Relaxed structures: BaRh3B2

In BaRh3B2, one Rh atom in 18 was replaced by Fe, Ni or Au. All runs used one cell of 36 atoms, in which the atoms and the lattice relaxed.

BaRh3B2 (P6/mmm), relaxed in PBEsol:
{"group": "P6/mmm", "cell": {"a": 5.698, "c": 2.933}, "sites": [["B", "2c", "1/3", "2/3", 0], ["Ba", "1a", 0, 0, 0], ["Rh", "3g", 0, 0.5, 0.5]]}

BaRh3B2 (P6/mmm), relaxed in HSE06:
{"group": "P6/mmm", "cell": {"a": 5.716, "c": 2.936}, "sites": [["B", "2c", "1/3", "2/3", 0], ["Ba", "1a", 0, 0, 0], ["Rh", "3g", 0, 0.5, 0.5]]}

BaRh3B2 (P6/mmm), relaxed in HISS:
{"group": "P6/mmm", "cell": {"a": 5.702, "c": 2.93}, "sites": [["B", "2c", "1/3", "2/3", 0], ["Ba", "1a", 0, 0, 0], ["Rh", "3g", 0, 0.5, 0.5]]}

Fe substituting for Rh in BaRh3B2 (P6/mmm), 1 in 18, relaxed in r2SCAN:
{"group": "C2/m", "cell": {"a": 13.128, "b": 9.898, "c": 8.23, "beta": 109.93}, "sites": [["B", "8j", 0.0805, 0.3417, 0.4215], ["B", "8j", 0.083, 0.1677, 0.9175], ["B", "8j", 0.2492, 0.167, 0.7492], ["Ba", "4i", 0.0827, 0.5, 0.9153], ["Ba", "4i", 0.0835, 0, 0.4167], ["Ba", "4i", 0.2492, 0.5, 0.7488], ["Fe", "2d", 0, 0.5, 0.5], ["Rh", "2a", 0, 0, 0], ["Rh", "4e", 0.25, 0.25, 0], ["Rh", "4f", 0.25, 0.25, 0.5], ["Rh", "4i", 0.1661, 0, 0.8327], ["Rh", "4i", 0.1666, 0.5, 0.3343], ["Rh", "8j", 0.0831, 0.2522, 0.6671], ["Rh", "8j", 0.0839, 0.2507, 0.167]]}

Fe substituting for Rh in BaRh3B2 (P6/mmm), 1 in 18, relaxed in PBEsol:
{"group": "C2/m", "cell": {"a": 13.022, "b": 9.822, "c": 8.163, "beta": 109.93}, "sites": [["B", "8j", 0.0809, 0.3417, 0.4211], ["B", "8j", 0.0829, 0.1677, 0.9173], ["B", "8j", 0.2491, 0.1671, 0.7492], ["Ba", "4i", 0.0828, 0.5, 0.9154], ["Ba", "4i", 0.0835, 0, 0.4168], ["Ba", "4i", 0.2492, 0.5, 0.7489], ["Fe", "2d", 0, 0.5, 0.5], ["Rh", "2a", 0, 0, 0], ["Rh", "4e", 0.25, 0.25, 0], ["Rh", "4f", 0.25, 0.25, 0.5], ["Rh", "4i", 0.166, 0, 0.8328], ["Rh", "4i", 0.1668, 0.5, 0.334], ["Rh", "8j", 0.0829, 0.252, 0.6669], ["Rh", "8j", 0.0838, 0.2507, 0.1673]]}

Fe substituting for Rh in BaRh3B2 (P6/mmm), 1 in 18, relaxed in HSE06:
{"group": "C2/m", "cell": {"a": 13.047, "b": 9.854, "c": 8.18, "beta": 109.92}, "sites": [["B", "8j", 0.0804, 0.3414, 0.4214], ["B", "8j", 0.083, 0.1674, 0.9175], ["B", "8j", 0.2494, 0.1665, 0.7493], ["Ba", "4i", 0.0821, 0.5, 0.9143], ["Ba", "4i", 0.0834, 0, 0.4164], ["Ba", "4i", 0.2488, 0.5, 0.748], ["Fe", "2d", 0, 0.5, 0.5], ["Rh", "2a", 0, 0, 0], ["Rh", "4e", 0.25, 0.25, 0], ["Rh", "4f", 0.25, 0.25, 0.5], ["Rh", "4i", 0.1663, 0, 0.8332], ["Rh", "4i", 0.1667, 0.5, 0.334], ["Rh", "8j", 0.0833, 0.2522, 0.6673], ["Rh", "8j", 0.0838, 0.2508, 0.1668]]}

Fe substituting for Rh in BaRh3B2 (P6/mmm), 1 in 18, relaxed in HISS:
{"group": "C2/m", "cell": {"a": 13.022, "b": 9.832, "c": 8.162, "beta": 109.97}, "sites": [["B", "8j", 0.0804, 0.3412, 0.4212], ["B", "8j", 0.0829, 0.1673, 0.9173], ["B", "8j", 0.2494, 0.1666, 0.7493], ["Ba", "4i", 0.0822, 0.5, 0.9145], ["Ba", "4i", 0.0835, 0, 0.4167], ["Ba", "4i", 0.2489, 0.5, 0.7478], ["Fe", "2d", 0, 0.5, 0.5], ["Rh", "2a", 0, 0, 0], ["Rh", "4e", 0.25, 0.25, 0], ["Rh", "4f", 0.25, 0.25, 0.5], ["Rh", "4i", 0.1662, 0, 0.8338], ["Rh", "4i", 0.1671, 0.5, 0.3334], ["Rh", "8j", 0.0835, 0.2524, 0.6674], ["Rh", "8j", 0.0836, 0.2508, 0.1669]]}

Ni substituting for Rh in BaRh3B2 (P6/mmm), 1 in 18, relaxed in r2SCAN:
{"group": "C2/m", "cell": {"a": 13.149, "b": 9.895, "c": 8.243, "beta": 109.98}, "sites": [["B", "8j", 0.0823, 0.3374, 0.4188], ["B", "8j", 0.0831, 0.1672, 0.9171], ["B", "8j", 0.2495, 0.1669, 0.7498], ["Ba", "4i", 0.0834, 0, 0.4172], ["Ba", "4i", 0.0837, 0.5, 0.9171], ["Ba", "4i", 0.2499, 0, 0.2501], ["Ni", "2d", 0, 0.5, 0.5], ["Rh", "2a", 0, 0, 0], ["Rh", "4e", 0.25, 0.25, 0], ["Rh", "4f", 0.25, 0.25, 0.5], ["Rh", "4i", 0.1659, 0, 0.8337], ["Rh", "4i", 0.1667, 0.5, 0.3333], ["Rh", "8j", 0.0829, 0.2533, 0.6655], ["Rh", "8j", 0.083, 0.2507, 0.1673]]}

Ni substituting for Rh in BaRh3B2 (P6/mmm), 1 in 18, relaxed in PBEsol:
{"group": "C2/m", "cell": {"a": 13.046, "b": 9.817, "c": 8.176, "beta": 110.0}, "sites": [["B", "8j", 0.0824, 0.3378, 0.4186], ["B", "8j", 0.0831, 0.1673, 0.917], ["B", "8j", 0.2493, 0.1669, 0.7498], ["Ba", "4i", 0.0833, 0, 0.4171], ["Ba", "4i", 0.0835, 0.5, 0.9167], ["Ba", "4i", 0.2499, 0.5, 0.7496], ["Ni", "2d", 0, 0.5, 0.5], ["Rh", "2a", 0, 0, 0], ["Rh", "4e", 0.25, 0.25, 0], ["Rh", "4f", 0.25, 0.25, 0.5], ["Rh", "4i", 0.1658, 0, 0.8337], ["Rh", "4i", 0.167, 0.5, 0.333], ["Rh", "8j", 0.0827, 0.2532, 0.6655], ["Rh", "8j", 0.0832, 0.2508, 0.1674]]}

Ni substituting for Rh in BaRh3B2 (P6/mmm), 1 in 18, relaxed in HSE06:
{"group": "C2/m", "cell": {"a": 13.062, "b": 9.857, "c": 8.192, "beta": 109.93}, "sites": [["B", "8j", 0.0825, 0.3367, 0.4187], ["B", "8j", 0.083, 0.1669, 0.9172], ["B", "8j", 0.2497, 0.1667, 0.7497], ["Ba", "4i", 0.0835, 0, 0.4175], ["Ba", "4i", 0.0836, 0.5, 0.9169], ["Ba", "4i", 0.2499, 0.5, 0.7494], ["Ni", "2d", 0, 0.5, 0.5], ["Rh", "2a", 0, 0, 0], ["Rh", "4e", 0.25, 0.25, 0], ["Rh", "4f", 0.25, 0.25, 0.5], ["Rh", "4i", 0.1662, 0, 0.8346], ["Rh", "4i", 0.1669, 0.5, 0.3324], ["Rh", "8j", 0.083, 0.2528, 0.6658], ["Rh", "8j", 0.083, 0.2507, 0.1671]]}

Ni substituting for Rh in BaRh3B2 (P6/mmm), 1 in 18, relaxed in HISS:
{"group": "C2/m", "cell": {"a": 13.041, "b": 9.829, "c": 8.173, "beta": 110.04}, "sites": [["B", "8j", 0.0824, 0.3374, 0.4188], ["B", "8j", 0.0829, 0.1669, 0.9174], ["B", "8j", 0.2497, 0.1666, 0.7498], ["Ba", "4i", 0.0831, 0.5, 0.9158], ["Ba", "4i", 0.0835, 0, 0.4174], ["Ba", "4i", 0.2495, 0.5, 0.7486], ["Ni", "2d", 0, 0.5, 0.5], ["Rh", "2a", 0, 0, 0], ["Rh", "4e", 0.25, 0.25, 0], ["Rh", "4f", 0.25, 0.25, 0.5], ["Rh", "4i", 0.166, 0, 0.8355], ["Rh", "4i", 0.1682, 0.5, 0.3311], ["Rh", "8j", 0.0829, 0.2524, 0.6658], ["Rh", "8j", 0.083, 0.2506, 0.1672]]}

Au substituting for Rh in BaRh3B2 (P6/mmm), 1 in 18, relaxed in r2SCAN:
{"group": "C2/m", "cell": {"a": 13.2, "b": 9.973, "c": 8.276, "beta": 109.91}, "sites": [["Au", "2d", 0, 0.5, 0.5], ["B", "8j", 0.0836, 0.1655, 0.9166], ["B", "8j", 0.085, 0.324, 0.4139], ["B", "8j", 0.2492, 0.3342, 0.2493], ["Ba", "4i", 0.0838, 0, 0.4185], ["Ba", "4i", 0.0862, 0.5, 0.9226], ["Ba", "4i", 0.247, 0, 0.246], ["Rh", "2a", 0, 0, 0], ["Rh", "4e", 0.25, 0.25, 0], ["Rh", "4f", 0.25, 0.25, 0.5], ["Rh", "4i", 0.1656, 0, 0.8347], ["Rh", "4i", 0.1685, 0.5, 0.3308], ["Rh", "8j", 0.0817, 0.2501, 0.1667], ["Rh", "8j", 0.0843, 0.25, 0.6671]]}

Au substituting for Rh in BaRh3B2 (P6/mmm), 1 in 18, relaxed in PBEsol:
{"group": "C2/m", "cell": {"a": 13.087, "b": 9.892, "c": 8.208, "beta": 109.85}, "sites": [["Au", "2d", 0, 0.5, 0.5], ["B", "8j", 0.0837, 0.1657, 0.9167], ["B", "8j", 0.0849, 0.3245, 0.414], ["B", "8j", 0.2491, 0.334, 0.2493], ["Ba", "4i", 0.0838, 0, 0.4183], ["Ba", "4i", 0.0862, 0.5, 0.9228], ["Ba", "4i", 0.247, 0, 0.2456], ["Rh", "2a", 0, 0, 0], ["Rh", "4e", 0.25, 0.25, 0], ["Rh", "4f", 0.25, 0.25, 0.5], ["Rh", "4i", 0.1661, 0, 0.8337], ["Rh", "4i", 0.1673, 0.5, 0.3322], ["Rh", "8j", 0.0822, 0.25, 0.1663], ["Rh", "8j", 0.0841, 0.25, 0.6672]]}

Au substituting for Rh in BaRh3B2 (P6/mmm), 1 in 18, relaxed in HSE06:
{"group": "C2/m", "cell": {"a": 13.107, "b": 9.935, "c": 8.225, "beta": 109.79}, "sites": [["Au", "2d", 0, 0.5, 0.5], ["B", "8j", 0.0836, 0.1654, 0.9167], ["B", "8j", 0.085, 0.3236, 0.4137], ["B", "8j", 0.249, 0.3343, 0.2494], ["Ba", "4i", 0.084, 0, 0.4188], ["Ba", "4i", 0.0866, 0.5, 0.9235], ["Ba", "4i", 0.2468, 0, 0.2455], ["Rh", "2a", 0, 0, 0], ["Rh", "4e", 0.25, 0.25, 0], ["Rh", "4f", 0.25, 0.25, 0.5], ["Rh", "4i", 0.1658, 0, 0.8349], ["Rh", "4i", 0.1682, 0.5, 0.3308], ["Rh", "8j", 0.0819, 0.2498, 0.1666], ["Rh", "8j", 0.0842, 0.2496, 0.6673]]}

Au substituting for Rh in BaRh3B2 (P6/mmm), 1 in 18, relaxed in HISS:
{"group": "C2/m", "cell": {"a": 13.08, "b": 9.912, "c": 8.204, "beta": 109.85}, "sites": [["Au", "2d", 0, 0.5, 0.5], ["B", "8j", 0.0835, 0.1654, 0.9169], ["B", "8j", 0.085, 0.3237, 0.4137], ["B", "8j", 0.2489, 0.3344, 0.2494], ["Ba", "4i", 0.0839, 0, 0.4187], ["Ba", "4i", 0.0864, 0.5, 0.9231], ["Ba", "4i", 0.247, 0, 0.2459], ["Rh", "2a", 0, 0, 0], ["Rh", "4e", 0.25, 0.25, 0], ["Rh", "4f", 0.25, 0.25, 0.5], ["Rh", "4i", 0.1658, 0, 0.8354], ["Rh", "4i", 0.1689, 0.5, 0.3301], ["Rh", "8j", 0.0819, 0.2497, 0.1667], ["Rh", "8j", 0.0842, 0.2494, 0.6673]]}
